Relaxed point defects in KGaSi2Sb4Se12 (P-42c)

Each is one defect in a periodic cell, named by the atoms that it adds and removes. Nearby atoms may have rearranged, and its site needn't be the most stable one. Unless it was free, the lattice is the bulk crystal's, which may come from another functional.

One Se vacancy (Ga4K4Sb16Se47Si8, charge +2), relaxed in r2SCAN+rVV10:
79
Lattice="0 10.6897 -10.1797 10.6897 0 -10.1797 -10.6897 0 -10.1797" pbc="T T T"
Se 1.83 9.677 -26.879
Sb 2.413 7.783 -25.154
Se 4.323 9.386 -24.398
Se -1.066 9.118 -24.332
Si -5.055 8.229 -23.273
K 0.29 5.087 -22.886
Se 3.881 6.583 -21.907
Se 1.019 8.94 -21.869
Se 6.389 9.422 -21.454
Se -4.581 8.974 -21.263
Sb 2.495 2.871 -20.656
Sb -2.398 7.622 -20.53
Ga -0.046 10.587 -20.464
Ga -0.144 0.203 -20.28
Sb 2.844 8.274 -20.204
Se 1.301 6.336 -19.377
Sb -8.146 8.737 -19.292
Se -1.318 4.338 -19.223
Se 6.684 6.746 -18.973
Se -1.671 9.53 -19.005
Se 1.546 1.243 -18.896
Se 4.15 3.871 -18.907
Se 8.851 9.79 -18.917
Se -4.07 6.819 -18.702
Si 2.73 5.337 -17.905
Si -7.993 5.248 -17.73
Si -2.683 5.333 -17.685
Se 4.099 6.835 -16.854
Se -1.478 1.383 -16.77
Se 6.743 3.925 -16.781
Se -4.128 3.898 -16.662
Se 1.543 9.456 -16.715
Se 9.527 6.478 -16.55
Se -6.593 6.677 -16.635
Se 1.325 4.326 -16.416
Se -1.262 6.356 -16.226
Sb 7.944 8.425 -15.962
Sb 3.008 2.569 -15.484
Ga 0.024 0.154 -15.391
Sb -2.82 8.282 -15.414
Sb 2.248 7.56 -15.175
Ga 0.026 10.594 -15.21
Sb 8.378 2.927 -14.989
Sb -2.474 2.864 -14.933
Se -4.317 1.129 -14.234
Se 6.384 1.461 -14.135
Se 6.893 6.748 -14.097
Se 1.248 1.577 -13.899
Se 3.913 9.297 -13.944
Se -6.781 3.929 -13.772
Se -0.99 8.972 -13.751
Se 3.807 4.277 -13.67
Se -3.839 6.593 -13.711
Si -5.345 2.505 -12.721
Si 5.311 2.88 -12.691
K -0.457 5.186 -12.651
Si -5.329 7.995 -12.725
Se -1.162 1.51 -11.686
Se -3.93 3.961 -11.673
Se 6.749 4.294 -11.652
Se 9.512 1.767 -11.596
Se 4.26 1.377 -11.326
Se -6.375 1.153 -11.195
Se 1.044 9.083 -11.164
Sb 2.315 2.871 -10.432
Sb -2.341 7.914 -10.449
Sb -2.855 2.312 -9.949
Sb 7.699 2.55 -9.944
Se -1.202 4.214 -9.232
Se 1.452 6.399 -9.099
Se 1.59 0.974 -8.87
Se 4.028 3.754 -8.644
K 5.012 0.185 -7.977
Si -2.56 5.322 -7.77
K -4.909 0.312 -7.264
Se -1.593 1.063 -6.409
Se 1.264 4.175 -6.129
Sb 2.897 2.286 -5.356
Se 1.188 1.477 -3.634

One Se vacancy (Ga4K4Sb16Se47Si8, charge -2), relaxed in r2SCAN+rVV10:
79
Lattice="0 10.6897 -10.1797 10.6897 0 -10.1797 -10.6897 0 -10.1797" pbc="T T T"
Se 1.52 9.508 -26.812
Sb 2.418 7.787 -25.154
Se 4.362 9.376 -24.363
Se -1.093 9.044 -24.05
K -0.428 5.125 -22.875
Si 5.407 8.036 -22.83
Se 1.219 9.117 -21.766
Se 3.96 6.649 -21.746
Se -4.208 9.377 -21.476
Se 6.492 9.428 -21.373
Sb -2.335 7.802 -20.627
Sb 2.227 2.964 -20.504
Ga -10.499 10.455 -20.21
Sb 2.949 8.357 -20.04
Se -1.214 4.308 -19.22
Se 1.324 6.491 -19.2
Se -1.517 9.576 -18.974
Se 4.06 3.945 -18.895
Se 6.664 6.742 -18.911
Se -3.968 6.847 -18.818
Se 8.975 9.66 -18.81
Se 1.532 1.282 -18.742
K -6.378 9.861 -18.737
Si -2.618 5.366 -17.753
Si 2.744 5.402 -17.767
K 5.671 10.623 -17.845
Se -6.688 6.953 -16.894
Se 6.627 3.814 -16.766
Se -4.086 3.943 -16.733
Se 4.163 6.846 -16.725
Se 1.728 9.575 -16.609
Se -1.646 1.216 -16.544
Se 9.401 6.37 -16.373
Se 1.414 4.315 -16.259
Se -1.229 6.378 -16.245
Sb 3.007 2.337 -15.557
Sb 7.823 8.298 -15.56
Sb -2.749 8.335 -15.374
Ga -0.003 0.039 -15.207
Ga 0.091 10.678 -15.22
Sb 8.31 2.848 -15.01
Sb -2.51 2.957 -14.878
Sb 2.452 7.76 -14.934
Se -4.454 1.318 -14.227
Se 6.44 1.287 -14.092
Se 4.313 9.332 -14.055
Se 1.212 1.617 -13.861
Se 3.929 4.043 -13.754
Se -6.881 4.161 -13.821
Se 6.893 6.608 -13.826
Se -0.851 8.993 -13.737
Se -3.764 6.65 -13.635
Si -5.541 2.671 -12.725
K 0.634 5.383 -12.714
Si 5.407 2.714 -12.637
Si 5.377 7.852 -12.644
Se -1.147 1.612 -11.629
Se -4.061 3.977 -11.588
Se 4.149 6.409 -11.559
Se 9.74 1.495 -11.484
Se 6.879 4.079 -11.545
Se -6.699 1.286 -11.331
Se 4.336 1.338 -11.15
Sb 1.859 8.53 -10.93
Sb 2.383 2.933 -10.469
Sb -2.264 7.85 -10.348
Ga 0.036 0.033 -10.224
Sb -2.97 2.256 -9.924
Sb 7.957 2.332 -9.888
Se 1.042 6.513 -9.369
Se -1.345 4.153 -9.152
Se 1.606 1.17 -8.779
Se 3.976 4.072 -8.758
Si 2.544 5.605 -7.86
Si -2.667 5.273 -7.655
Se -1.632 0.986 -6.419
Se 1.261 4.457 -6.313
Sb 2.879 2.561 -5.513
Se 1.12 1.782 -3.801

One Se vacancy (Ga4K4Sb16Se47Si8, charge +1, atomic moments summing to 0.5 μB), loosely relaxed in r2SCAN+rVV10:
79
Lattice="0 10.6897 -10.1797 10.6897 0 -10.1797 -10.6897 0 -10.1797" pbc="T T T"
Se 1.742 9.759 -26.763
Sb 2.375 7.849 -25.17
Se 4.316 9.384 -24.349
Se -1.114 9.132 -24.178
Si -4.951 8.322 -23.303
K 0.393 5.078 -22.974
Se 3.944 6.577 -21.817
Se 1.077 8.977 -21.822
Se -4.374 9.101 -21.353
Se 6.429 9.421 -21.44
Sb 2.455 2.894 -20.603
Sb -2.304 7.59 -20.564
Ga 0.015 0.067 -20.379
Ga -0.052 10.577 -20.393
Sb 2.879 8.268 -20.14
Sb -7.932 8.417 -19.797
Se 1.335 6.32 -19.326
Se -1.269 4.27 -19.198
Se 9.004 9.744 -18.98
Se 1.574 1.196 -18.93
Se 6.725 6.797 -18.909
Se -1.608 9.429 -18.948
Se 4.136 3.817 -18.823
Se -4.056 6.754 -18.817
Si 2.746 5.318 -17.836
Si -2.69 5.29 -17.735
Se -6.71 6.776 -16.77
Se 4.122 6.809 -16.801
Se -1.499 1.262 -16.652
Se -4.124 3.847 -16.712
Se 6.732 4.006 -16.679
Se 1.546 9.429 -16.712
Se 9.568 6.487 -16.487
Se 1.321 4.354 -16.329
Se -1.313 6.35 -16.257
Sb 7.978 8.433 -15.883
Sb -2.901 8.282 -15.508
Sb 2.907 2.557 -15.328
Ga -0.02 10.606 -15.277
Ga 0.074 0.145 -15.201
Sb 2.325 7.622 -15.097
Sb 8.39 2.901 -14.982
Sb -2.453 2.879 -14.948
Se -4.317 1.188 -14.215
Se 6.377 1.44 -14.159
Se 6.823 6.702 -14.134
Se 4.062 9.399 -14.069
Se -6.799 3.964 -13.808
Se -3.867 6.596 -13.759
Se -1.089 9.001 -13.838
Se 1.049 1.817 -13.73
Se 3.876 4.285 -13.614
Si -5.369 2.558 -12.716
Si 5.362 2.844 -12.665
Si -5.312 7.995 -12.7
K -0.479 5.183 -12.631
Se -1.334 1.413 -11.581
Se 9.597 1.706 -11.615
Se -3.947 3.981 -11.627
Se 6.85 4.208 -11.634
Se 1.15 9.085 -11.495
Se 4.291 1.382 -11.279
Se -6.419 1.193 -11.222
Sb 2.308 2.888 -10.47
Sb -2.316 7.893 -10.452
Sb 7.808 2.446 -9.941
Sb -2.972 2.322 -9.848
Se -1.256 4.176 -9.164
Se 1.249 6.343 -9.185
Se 1.57 1.043 -8.841
Se 3.986 3.872 -8.726
K 5.085 0.218 -7.957
Si -2.549 5.355 -7.694
Si 2.583 5.307 -7.644
K -5.449 0.331 -7.242
Se -1.665 1.061 -6.465
Se 1.244 4.18 -6.166
Sb 2.91 2.322 -5.415
Se 1.176 1.498 -3.727

One Se vacancy (Ga4K4Sb16Se47Si8, charge -1, atomic moments summing to 0.5 μB), relaxed in r2SCAN+rVV10:
79
Lattice="0 10.6897 -10.1797 10.6897 0 -10.1797 -10.6897 0 -10.1797" pbc="T T T"
Se 1.561 9.52 -26.787
Sb 2.464 7.774 -25.146
Se 4.379 9.396 -24.375
Se -1.028 9.004 -23.99
K -0.243 5.118 -22.968
Si -5.35 8.049 -22.747
Se 3.99 6.66 -21.773
Se 1.296 9.207 -21.765
Se -4.069 9.512 -21.501
Se 6.527 9.439 -21.408
Sb -2.261 7.829 -20.678
Sb 2.27 2.942 -20.533
Ga -10.461 10.416 -20.205
Sb 2.977 8.35 -20.043
Se -1.132 4.275 -19.238
Se 1.337 6.48 -19.22
Se -1.443 9.537 -18.957
K -6.403 9.566 -18.965
Se 4.064 3.922 -18.875
Se -3.906 6.814 -18.888
Se 1.679 1.127 -18.821
Se 6.597 6.824 -18.833
Se 9.084 9.538 -18.823
K 5.615 10.454 -17.863
Si 7.937 5.328 -17.758
Si -2.54 5.366 -17.794
Si 2.728 5.384 -17.765
Se -6.613 6.92 -16.857
Se -4.015 3.931 -16.797
Se 6.553 3.88 -16.679
Se 4.125 6.819 -16.669
Se -1.616 1.11 -16.579
Se 1.71 9.594 -16.643
Se 1.387 4.282 -16.266
Se 9.34 6.391 -16.291
Se -1.193 6.382 -16.247
Sb -2.761 8.344 -15.468
Sb 3.022 2.403 -15.441
Sb 7.797 8.315 -15.433
Ga 0.027 0.01 -15.177
Sb -2.452 2.914 -14.964
Sb 8.3 2.872 -15.014
Sb 2.361 7.77 -14.954
Se -4.414 1.334 -14.253
Se 6.434 1.289 -14.106
Se 4.188 9.401 -14.032
Se 1.15 1.668 -13.822
Se -6.856 4.184 -13.825
Se -0.944 9.143 -13.828
Se -3.761 6.667 -13.711
Se 6.782 6.657 -13.689
Se 3.938 4.082 -13.629
Si -5.475 2.718 -12.762
K -0.054 4.951 -12.698
Si -5.256 8.051 -12.681
Si 5.44 2.693 -12.612
Se -1.173 1.634 -11.553
Se -3.976 4.023 -11.64
Se 6.972 4.024 -11.554
Se 9.813 1.438 -11.469
Se -6.612 1.329 -11.354
Se 4.042 6.791 -11.282
Sb 1.418 8.223 -11.226
Se 4.356 1.326 -11.134
Sb 2.415 2.945 -10.468
Sb -2.323 7.775 -10.36
Ga 0.071 0.064 -10.182
Sb -3.013 2.313 -9.88
Sb 8.018 2.296 -9.853
Se 1.007 6.488 -9.225
Se -1.418 4.221 -9.076
Se 4.045 4.09 -8.796
Se 1.625 1.22 -8.741
Si 2.625 5.588 -7.835
Se -1.67 1.082 -6.512
Se 1.287 4.495 -6.306
Sb 2.9 2.585 -5.511
Ga 0.05 0.071 -5.152
Se 1.101 1.809 -3.841

One Ga vacancy (Ga3K4Sb16Se48Si8, charge -3), relaxed in r2SCAN+rVV10:
79
Lattice="0 10.6897 -10.1797 10.6897 0 -10.1797 -10.6897 0 -10.1797" pbc="T T T"
Se 1.382 9.215 -27.019
Ga -0.016 10.676 -25.705
Sb 2.3 7.709 -25.175
Se 4.212 9.38 -24.432
Se -1.311 9.265 -24.263
Si -5.207 7.967 -22.9
K 0.345 4.808 -22.696
Se 3.874 6.613 -21.892
Se 1.01 9.045 -21.848
Se -4.155 9.42 -21.462
Se 6.319 9.402 -21.421
Sb -2.333 7.803 -20.567
Sb 2.377 2.638 -20.343
Sb 2.847 8.327 -20.203
Sb -7.849 8.372 -20.203
Se -1.334 4.351 -19.367
Se 1.267 6.464 -19.313
Se 4.13 4.07 -18.964
Se 6.569 6.606 -18.957
Se -1.628 9.677 -18.936
Se -4.056 6.878 -18.82
Se 2.145 0.887 -18.587
Se 8.543 9.809 -18.627
K 5.18 10.573 -18.039
Si -2.65 5.387 -17.821
Si 2.708 5.428 -17.846
Se -1.421 1.446 -16.832
Se 6.648 3.765 -16.726
Se -4.029 3.96 -16.711
Se -6.668 6.701 -16.691
Se 4.051 6.898 -16.745
Se 1.305 4.299 -16.459
Se 1.553 9.495 -16.509
Se 9.371 6.373 -16.443
Se -1.261 6.47 -16.348
Sb 2.964 2.395 -15.762
Sb 7.708 8.275 -15.757
Sb -2.893 8.357 -15.537
Ga 0.022 10.673 -15.064
Sb -2.312 2.974 -14.992
Sb 2.441 7.779 -14.816
Sb 8.257 2.912 -14.723
Se -4.223 1.31 -14.238
Se 6.273 1.318 -14.15
Se 4.399 9.375 -14.176
Se 1.292 1.401 -14.096
Se -6.803 4.027 -13.8
Se 3.686 4.053 -13.772
Se 6.955 6.623 -13.784
Se -3.887 6.656 -13.81
Se -1.219 9.08 -13.747
Si -5.368 8.037 -12.767
Si -5.32 2.655 -12.745
Si 5.162 2.717 -12.71
K -0.104 5.939 -12.443
Se 9.561 1.804 -11.825
Se -1.001 1.647 -11.676
Se -3.866 4.083 -11.709
Se 6.564 4.1 -11.609
Se 4.062 6.604 -11.62
Se 1.111 9.028 -11.647
Se 4.115 1.257 -11.276
Se -6.303 1.28 -11.22
Sb 2.306 2.894 -10.385
Ga -0.005 -0.001 -10.218
Sb -2.371 8.032 -10.175
Sb 7.859 2.333 -10.098
Sb -2.837 2.365 -10.027
Se -1.258 4.216 -9.122
Se 1.33 6.336 -9.149
Se 1.602 1.026 -8.751
Se 4.041 3.798 -8.637
K -5.129 0.303 -7.767
Si -2.714 5.234 -7.653
Si 2.637 5.279 -7.619
Se -1.546 1.194 -6.251
Se 1.252 4.185 -6.148
Sb 2.924 2.32 -5.361
Se 1.326 1.5 -3.546

One Ga vacancy (Ga3K4Sb16Se48Si8, charge -2, atomic moments summing to 0.6 μB), relaxed in r2SCAN+rVV10:
79
Lattice="0 10.6897 -10.1797 10.6897 0 -10.1797 -10.6897 0 -10.1797" pbc="T T T"
Se 1.387 9.292 -26.941
Sb 2.319 7.751 -25.137
Se 4.28 9.373 -24.453
Se -1.359 9.217 -24.22
K 0.235 4.918 -22.755
Se 3.928 6.622 -21.903
Se 1.03 9.01 -21.877
Se -4.342 9.36 -21.453
Se 6.382 9.416 -21.427
Sb -2.436 7.776 -20.639
Sb 2.384 2.678 -20.544
Ga -0.029 10.673 -20.472
Sb 2.868 8.316 -20.22
Sb -7.709 8.332 -19.908
Se -1.343 4.365 -19.372
Se 1.3 6.399 -19.391
Se 4.122 3.926 -19.001
Se 6.587 6.559 -18.983
Se -1.669 9.642 -19.035
Se 1.975 0.868 -18.822
Se -4.074 6.897 -18.791
Se 8.545 9.809 -18.6
Si 2.711 5.333 -17.928
Si -2.666 5.387 -17.822
Se 4.097 6.811 -16.866
Se -1.421 1.45 -16.77
Se 6.661 3.721 -16.736
Se -4.049 3.955 -16.722
Se 1.546 9.485 -16.723
Se -6.679 6.656 -16.634
Se 1.307 4.251 -16.497
Se -1.22 6.409 -16.359
Se 9.321 6.364 -16.379
Sb 2.914 2.345 -15.693
Sb 7.653 8.281 -15.746
Ga -0.059 0.001 -15.42
Sb -2.707 8.342 -15.42
Sb 2.415 7.721 -15.093
Ga 0.116 10.628 -15.141
Sb -2.345 3.002 -14.969
Sb 8.292 2.878 -14.768
Se 4.248 9.388 -14.254
Se -4.227 1.302 -14.243
Se 6.311 1.302 -14.137
Se 1.237 1.447 -13.991
Se 3.745 4.053 -13.853
Se -6.789 4.038 -13.8
Se -3.802 6.649 -13.767
Se 6.771 6.623 -13.814
Se -0.902 8.976 -13.689
Si -5.305 2.658 -12.754
Si -5.3 8.041 -12.766
Si 5.292 7.983 -12.776
Si 5.203 2.724 -12.723
K 0.234 5.914 -12.339
Se 9.614 1.842 -11.824
Se -1.07 1.648 -11.697
Se -3.877 4.081 -11.69
Se 3.728 6.696 -11.705
Se 6.567 4.135 -11.617
Se -6.307 1.252 -11.272
Se 4.123 1.29 -11.297
Se 1.162 9.681 -10.795
Sb 2.291 2.915 -10.438
Sb 7.878 2.349 -10.118
Sb -2.342 8.032 -10.141
Sb -2.86 2.36 -10.002
Se -1.236 4.18 -9.093
Se 1.286 6.408 -9.044
Se 1.566 1.052 -8.83
Se 4.004 3.828 -8.673
K 5.268 0.016 -7.876
K -5.117 0.264 -7.629
Si -2.699 5.212 -7.649
Si 2.609 5.261 -7.583
Se -1.558 1.089 -6.253
Se 1.234 4.143 -6.135
Sb 2.979 2.339 -5.384
Se 1.371 1.464 -3.611

One Si vacancy (Ga4K4Sb16Se48Si7, charge -4), relaxed in r2SCAN+rVV10:
79
Lattice="0 10.6897 -10.1797 10.6897 0 -10.1797 -10.6897 0 -10.1797" pbc="T T T"
Se 1.574 9.569 -26.759
Sb 2.368 7.815 -25.088
Se 4.334 9.396 -24.379
Se -1.083 9.047 -23.953
K 0.463 4.633 -22.898
Si 5.317 7.999 -22.856
Si -5.363 8.17 -22.72
Se 1.467 9.622 -21.993
Se 3.806 6.613 -21.876
Se 6.397 9.377 -21.396
Se -4.279 9.44 -21.191
Sb -2.087 7.791 -20.71
Ga 0.027 0.057 -20.332
Sb 2.713 3.038 -20.203
Sb 2.424 8.092 -20.131
Se 0.59 6.339 -20.049
Sb -7.863 8.317 -20.027
Se -1.195 3.978 -19.085
Se -1.406 9.687 -19.114
Se 6.631 6.741 -19.041
Se 9.046 9.624 -18.979
Se 1.596 1.102 -18.854
Se -3.758 6.767 -18.906
Se 4.576 3.296 -18.566
Si -2.538 5.24 -17.761
Si -8.069 5.38 -17.776
Si 7.973 5.425 -17.757
K 4.937 10.363 -17.761
Se 4.463 7.214 -16.968
Se -4.069 3.912 -16.704
Se -6.663 6.82 -16.719
Se 1.608 9.446 -16.748
Se -1.696 1.038 -16.564
Se 6.63 4.129 -16.454
Se 1.51 4.613 -16.502
Se 9.339 6.615 -16.365
Se -1.229 6.324 -16.224
Sb 2.844 2.682 -15.73
Sb -2.924 8.2 -15.545
Sb 7.674 8.422 -15.41
Ga -0.043 10.545 -15.413
Sb 2.701 7.572 -15.265
Ga -0.009 0.048 -15.135
Sb 8.401 2.885 -14.992
Sb -2.455 2.849 -14.916
Se -4.403 1.22 -14.264
Se 6.446 1.369 -14.15
Se 4.157 9.46 -13.962
Se 1.089 1.784 -13.923
Se -6.892 3.981 -13.864
Se -1.134 9.016 -13.902
Se 3.949 4.167 -13.77
Se -3.906 6.592 -13.718
Se 6.797 6.767 -13.591
K 0.471 5.094 -13.325
Si -5.511 2.529 -12.743
Si 5.393 2.79 -12.706
Se -4.096 3.968 -11.691
Se 9.591 1.643 -11.579
Se -1.145 1.872 -11.615
Se 6.896 4.126 -11.605
Se 1.105 9.108 -11.556
Se 3.92 6.651 -11.507
Se -6.677 1.158 -11.397
Se 4.332 1.398 -11.239
Sb 2.428 3.013 -10.47
Sb -2.318 7.808 -10.49
Ga 0.073 0.212 -10.369
Sb 7.756 2.317 -9.898
Sb -3.056 2.356 -9.893
Se 1.21 6.396 -9.07
Se -1.413 4.213 -9.008
Se 1.589 1.296 -8.79
Se 4.057 3.971 -8.645
K -5.814 0.047 -7.75
Se -1.724 1.058 -6.538
Se 1.223 4.286 -6.155
Sb 2.823 2.325 -5.453
Se 1.071 1.468 -3.805

One Si vacancy (Ga4K4Sb16Se48Si7, charge -3, atomic moments summing to 0.6 μB), relaxed in r2SCAN+rVV10:
79
Lattice="0 10.6897 -10.1797 10.6897 0 -10.1797 -10.6897 0 -10.1797" pbc="T T T"
Se 1.605 9.603 -26.719
Sb -2.846 8.459 -25.562
Sb 2.409 7.829 -25.072
Se 4.366 9.408 -24.338
Se -0.984 9.077 -23.883
K 0.479 4.633 -22.924
Si -5.355 8.114 -22.875
Si 5.328 8.007 -22.808
Se 1.527 9.751 -21.985
Se 3.792 6.625 -21.849
Se -4.331 9.408 -21.337
Se 6.339 9.389 -21.294
Sb -2.08 7.798 -20.782
Sb 2.761 2.993 -20.217
Sb 2.393 8.141 -20.169
Se 0.557 6.396 -20.12
Sb -7.806 8.316 -20.129
Se -1.495 9.753 -19.214
Se -1.151 3.991 -19.081
Se 1.651 1.063 -18.882
Se -3.733 6.775 -18.948
Se 9.102 9.652 -18.938
Se 6.535 6.932 -18.684
Se 4.624 3.231 -18.558
K -5.737 10.647 -18.027
Si -2.514 5.259 -17.779
Si -8.032 5.441 -17.798
K 4.793 9.861 -17.791
Si 7.941 5.468 -17.619
Se 3.729 6.477 -16.924
Se 1.478 9.405 -16.81
Se -4.046 3.926 -16.73
Se -6.632 6.886 -16.734
Se -1.621 1.079 -16.527
Se 1.602 4.486 -16.498
Se 6.633 4.102 -16.37
Se 9.437 6.581 -16.297
Se -1.218 6.343 -16.226
Sb 2.974 2.534 -15.651
Sb -2.936 8.198 -15.536
Ga -0.083 10.604 -15.437
Ga 0.047 0.092 -15.095
Sb 2.409 7.66 -15.142
Sb -2.449 2.891 -14.914
Sb 8.419 2.86 -14.944
Se -4.372 1.253 -14.258
Se 4.246 9.38 -14.279
Se 6.493 1.316 -14.085
Se 1.145 1.836 -13.883
Se -6.881 4.001 -13.907
Se -1.195 9.108 -13.901
Se 4.008 4.115 -13.779
Se -3.876 6.609 -13.666
Se 6.822 6.73 -13.718
K 0.432 5.108 -13.159
Si -5.516 2.555 -12.771
Si 5.441 2.759 -12.662
Se -4.152 4.018 -11.68
Se 3.871 6.647 -11.682
Se 9.626 1.647 -11.582
Se -1.146 2 -11.599
Se 6.924 4.127 -11.585
Se 1.112 9.1 -11.607
Se -6.685 1.141 -11.468
Se 4.357 1.408 -11.18
Ga 0.051 0.304 -10.377
Sb 2.461 3.048 -10.448
Sb -2.435 7.796 -10.309
Ga -10.632 0.043 -10.181
Sb 7.806 2.314 -9.88
Sb -3.097 2.426 -9.887
Se 1.248 6.45 -9.099
Se -1.527 4.358 -9.014
Se 1.561 1.361 -8.766
Se 4.099 4.036 -8.661
Se -1.745 1.103 -6.567
Se 1.269 4.322 -6.186
Sb 2.868 2.349 -5.522
Se 1.125 1.472 -3.867

One Sb vacancy (Ga4K4Sb15Se48Si8, charge -3), relaxed in r2SCAN+rVV10:
79
Lattice="0 10.6897 -10.1797 10.6897 0 -10.1797 -10.6897 0 -10.1797" pbc="T T T"
Se 1.585 9.542 -26.778
Ga 0.049 10.583 -25.219
Sb 2.575 7.832 -25.138
Se 4.535 9.437 -24.556
Se -1.11 8.922 -23.945
Si -5.322 8.04 -22.882
K 0.672 5.836 -22.532
Se 3.939 6.771 -21.966
Se 6.536 9.413 -21.564
Se 0.821 9.019 -21.491
Se -4.251 9.422 -21.419
Sb -2.138 7.988 -20.631
Sb 2.412 2.999 -20.49
Sb -7.801 8.318 -20.148
K 3.457 8.868 -19.454
Se -1.151 4.168 -19.339
Se 1.425 6.165 -19.243
Se 1.643 1.046 -18.992
Se 9.115 9.603 -18.961
Se -3.87 6.768 -18.921
Se 6.578 6.861 -18.859
Se -1.854 9.877 -18.904
Se 4.086 3.667 -18.609
Si -2.487 5.322 -17.887
Si -7.992 5.399 -17.842
Si 7.985 5.438 -17.771
Si 2.598 5.18 -17.684
Se -3.927 3.899 -16.812
Se -6.553 6.863 -16.841
Se 1.591 9.53 -16.705
Se 6.648 3.998 -16.616
Se 4.006 6.627 -16.572
Se -1.501 1.056 -16.486
Se -1.113 6.432 -16.433
Se 9.399 6.535 -16.375
Se 1.263 4.054 -16.161
Sb -2.803 8.291 -15.72
Sb 7.751 8.377 -15.525
Sb 2.913 2.217 -15.37
Sb -2.373 2.905 -14.97
Sb 2.342 7.803 -14.958
Sb 8.391 3.036 -14.897
Se 6.547 1.327 -14.154
Se -4.349 1.4 -14.177
Se 4.272 9.404 -14.17
Se -1.151 9.195 -13.982
Se -3.725 6.642 -13.919
Se -6.875 4.152 -13.819
Se 6.811 6.657 -13.763
Se 3.932 3.975 -13.722
Se 1.266 1.375 -13.605
Si -5.248 7.973 -12.818
Si 5.425 2.638 -12.656
Si -5.408 2.802 -12.719
K -0.488 5.337 -12.698
Se 9.605 1.613 -11.608
Se -1.24 1.788 -11.593
Se 6.819 4.061 -11.564
Se -4.038 4.232 -11.593
Se 3.928 6.613 -11.644
Se 1.091 9.023 -11.65
Se -6.43 1.37 -11.273
Se 4.333 1.27 -11.186
Sb 2.429 2.937 -10.486
Sb -2.388 7.809 -10.414
Ga -0.11 0.126 -10.181
Ga 0.018 10.675 -10.242
Sb 7.827 2.322 -9.869
Sb -3.019 2.504 -9.918
Se -1.363 4.358 -9.09
Se 1.286 6.438 -9.13
Se 1.531 1.261 -8.798
Se 4.083 3.947 -8.715
K -5.48 0.046 -7.828
Se -1.489 1.381 -6.488
Se 1.333 4.36 -6.171
Sb 2.963 2.422 -5.426
Ga 0.045 0.086 -5.15
Se 1.231 1.61 -3.718

One Sb vacancy (Ga4K4Sb15Se48Si8, charge -2, atomic moments summing to 0.6 μB), loosely relaxed in r2SCAN+rVV10:
79
Lattice="0 10.6897 -10.1797 10.6897 0 -10.1797 -10.6897 0 -10.1797" pbc="T T T"
Se 1.628 9.546 -26.794
Sb 2.542 7.804 -25.127
Se 4.486 9.416 -24.526
Se -1.011 9.118 -23.862
Si -5.337 8.027 -22.869
K 0.642 5.595 -22.571
Se 3.882 6.779 -21.94
Se 0.835 9.021 -21.886
Se 6.505 9.406 -21.516
Se -4.274 9.399 -21.39
Sb -2.323 7.834 -20.585
Sb 2.419 2.984 -20.507
Sb -7.794 8.286 -20.099
K 3.562 8.89 -19.422
Se -1.201 4.206 -19.319
Se 1.351 6.321 -19.303
Se 1.663 1.074 -18.959
Se -1.734 9.737 -18.967
Se -3.975 6.753 -18.864
Se 9.137 9.601 -18.938
Se 6.655 6.9 -18.767
Se 4.055 3.801 -18.667
K -5.613 10.664 -17.863
Si -2.536 5.318 -17.839
Si 2.559 5.323 -17.779
Si 8.046 5.426 -17.72
Se -3.958 3.895 -16.762
Se -6.589 6.773 -16.798
Se 1.599 9.557 -16.672
Se 6.671 3.991 -16.616
Se 4.017 6.712 -16.646
Se -1.542 1.072 -16.514
Se -1.16 6.482 -16.437
Se 9.48 6.486 -16.288
Se 1.268 4.196 -16.218
Sb -2.832 8.33 -15.649
Sb 2.926 2.359 -15.455
Sb 7.838 8.327 -15.449
Ga 0.112 0.003 -15.127
Sb 2.379 7.819 -14.964
Sb -2.354 2.918 -14.947
Sb 8.401 2.975 -14.919
Se 6.521 1.306 -14.185
Se 4.311 9.406 -14.169
Se -4.32 1.405 -14.137
Se -3.756 6.65 -13.89
Se -1.129 9.156 -13.923
Se 3.973 4.042 -13.756
Se -6.868 4.137 -13.796
Se 1.228 1.577 -13.709
Se 6.844 6.646 -13.722
K -0.392 5.637 -12.879
Si -5.282 7.971 -12.778
Si 5.421 2.647 -12.699
Si -5.388 2.808 -12.688
Se 9.606 1.62 -11.572
Se -1.264 1.765 -11.611
Se 6.826 4.04 -11.581
Se -4.017 4.235 -11.553
Se 3.923 6.597 -11.628
Se 1.131 9.043 -11.606
Se 4.312 1.262 -11.266
Se -6.409 1.371 -11.239
Sb 2.409 2.886 -10.525
Sb -2.373 7.822 -10.395
Ga -0.144 0.037 -10.338
Ga -10.653 0.001 -10.204
Sb 7.81 2.322 -9.852
Sb -3 2.498 -9.883
Se -1.332 4.356 -9.072
Se 1.286 6.395 -9.118
Se 1.568 1.039 -8.954
Se 4.044 3.842 -8.701
Si 2.674 5.317 -7.65
Se -1.493 1.296 -6.494
Se 1.315 4.247 -6.172
Sb 2.978 2.368 -5.37
Ga 0.042 0.07 -5.101
Se 1.213 1.603 -3.669
